Relaxed structures: TaPt2Ni

In TaPt2Ni, one Ta atom in 8 was replaced by Ti or Nb. All runs used one cell of 32 atoms, in which the atoms and the lattice relaxed.

Ti substituting for Ta in TaPt2Ni (Pmmn), 1 in 8, relaxed in r2SCAN:
{"group": "Imm2", "cell": {"a": 8.852, "b": 10.863, "c": 9.595}, "sites": [["Ni", "4c", 0.2496, 0.5, 0.8341], ["Ni", "4c", 0.2498, 0.5, 0.3341], ["Ni", "4d", 0, 0.2488, 0.1661], ["Ni", "4d", 0, 0.2499, 0.6656], ["Pt", "4d", 0, 0.1245, 0.9126], ["Pt", "4d", 0, 0.1246, 0.413], ["Pt", "4d", 0, 0.3759, 0.9132], ["Pt", "4d", 0, 0.3763, 0.411], ["Pt", "8e", 0.2491, 0.3748, 0.0881], ["Pt", "8e", 0.2497, 0.3745, 0.587], ["Ta", "2a", 0, 0, 0.1734], ["Ta", "2a", 0, 0, 0.6731], ["Ta", "2b", 0, 0.5, 0.6734], ["Ta", "8e", 0.2498, 0.2502, 0.3268], ["Ti", "2b", 0, 0.5, 0.1731]]}

Ti substituting for Ta in TaPt2Ni (Pmmn), 1 in 8, relaxed in PBEsol:
{"group": "Imm2", "cell": {"a": 8.808, "b": 10.815, "c": 9.556}, "sites": [["Ni", "4c", 0.2496, 0.5, 0.3339], ["Ni", "4c", 0.2496, 0.5, 0.8343], ["Ni", "4d", 0, 0.2491, 0.166], ["Ni", "4d", 0, 0.2499, 0.6655], ["Pt", "4d", 0, 0.1244, 0.9131], ["Pt", "4d", 0, 0.1245, 0.4135], ["Pt", "4d", 0, 0.3761, 0.9137], ["Pt", "4d", 0, 0.3764, 0.4114], ["Pt", "8e", 0.249, 0.3747, 0.0877], ["Pt", "8e", 0.2497, 0.3744, 0.5866], ["Ta", "2a", 0, 0, 0.1733], ["Ta", "2a", 0, 0, 0.6729], ["Ta", "2b", 0, 0.5, 0.6732], ["Ta", "8e", 0.2498, 0.2501, 0.327], ["Ti", "2b", 0, 0.5, 0.1728]]}

Ti substituting for Ta in TaPt2Ni (Pmmn), 1 in 8, relaxed in HSE06:
{"group": "Imm2", "cell": {"a": 8.841, "b": 10.819, "c": 9.576}, "sites": [["Ni", "4c", 0.2497, 0.5, 0.8327], ["Ni", "4c", 0.2499, 0.5, 0.3331], ["Ni", "4d", 0, 0.2484, 0.1673], ["Ni", "4d", 0, 0.25, 0.6668], ["Pt", "4d", 0, 0.1244, 0.9131], ["Pt", "4d", 0, 0.1246, 0.4137], ["Pt", "4d", 0, 0.376, 0.914], ["Pt", "4d", 0, 0.3764, 0.4113], ["Pt", "8e", 0.2491, 0.3747, 0.0876], ["Pt", "8e", 0.2496, 0.3744, 0.5863], ["Ta", "2a", 0, 0, 0.1742], ["Ta", "2a", 0, 0, 0.6738], ["Ta", "2b", 0, 0.5, 0.6741], ["Ta", "8e", 0.2498, 0.2501, 0.326], ["Ti", "2b", 0, 0.5, 0.1741]]}

Nb substituting for Ta in TaPt2Ni (Pmmn), 1 in 8, relaxed in r2SCAN:
{"group": "Imm2", "cell": {"a": 8.884, "b": 10.859, "c": 9.607}, "sites": [["Nb", "2b", 0, 0.5, 0.1738], ["Ni", "4c", 0.2499, 0, 0.833], ["Ni", "4c", 0.25, 0.5, 0.8332], ["Ni", "4d", 0, 0.2499, 0.1667], ["Ni", "4d", 0, 0.25, 0.667], ["Pt", "4d", 0, 0.1245, 0.4126], ["Pt", "4d", 0, 0.1245, 0.9127], ["Pt", "4d", 0, 0.3754, 0.9125], ["Pt", "4d", 0, 0.3754, 0.4134], ["Pt", "8e", 0.2496, 0.1255, 0.587], ["Pt", "8e", 0.2499, 0.1254, 0.0874], ["Ta", "2a", 0, 0, 0.1734], ["Ta", "2a", 0, 0, 0.6734], ["Ta", "2b", 0, 0.5, 0.6735], ["Ta", "8e", 0.2499, 0.2502, 0.3265]]}

Nb substituting for Ta in TaPt2Ni (Pmmn), 1 in 8, relaxed in PBEsol:
{"group": "Imm2", "cell": {"a": 8.839, "b": 10.813, "c": 9.566}, "sites": [["Nb", "2b", 0, 0.5, 0.1735], ["Ni", "4c", 0.2499, 0.5, 0.8334], ["Ni", "4c", 0.25, 0.5, 0.3331], ["Ni", "4d", 0, 0.25, 0.6667], ["Ni", "4d", 0, 0.25, 0.1665], ["Pt", "4d", 0, 0.1244, 0.4131], ["Pt", "4d", 0, 0.1244, 0.9131], ["Pt", "4d", 0, 0.3755, 0.9131], ["Pt", "4d", 0, 0.3756, 0.4137], ["Pt", "8e", 0.2497, 0.1256, 0.5866], ["Pt", "8e", 0.2499, 0.1255, 0.087], ["Ta", "2a", 0, 0, 0.1732], ["Ta", "2a", 0, 0, 0.6731], ["Ta", "2b", 0, 0.5, 0.6733], ["Ta", "8e", 0.2499, 0.2502, 0.3268]]}

Nb substituting for Ta in TaPt2Ni (Pmmn), 1 in 8, relaxed in HSE06:
{"group": "Imm2", "cell": {"a": 8.876, "b": 10.81, "c": 9.586}, "sites": [["Nb", "2b", 0, 0.5, 0.1746], ["Ni", "4c", 0.2499, 0.5, 0.3316], ["Ni", "4c", 0.25, 0.5, 0.8319], ["Ni", "4d", 0, 0.25, 0.6682], ["Ni", "4d", 0, 0.25, 0.1679], ["Pt", "4d", 0, 0.1245, 0.4133], ["Pt", "4d", 0, 0.1246, 0.9132], ["Pt", "4d", 0, 0.3754, 0.9132], ["Pt", "4d", 0, 0.3755, 0.4137], ["Pt", "8e", 0.2499, 0.1255, 0.5866], ["Pt", "8e", 0.2499, 0.1254, 0.0868], ["Ta", "2a", 0, 0, 0.1741], ["Ta", "2a", 0, 0, 0.6741], ["Ta", "2b", 0, 0.5, 0.6743], ["Ta", "8e", 0.2499, 0.2501, 0.3258]]}
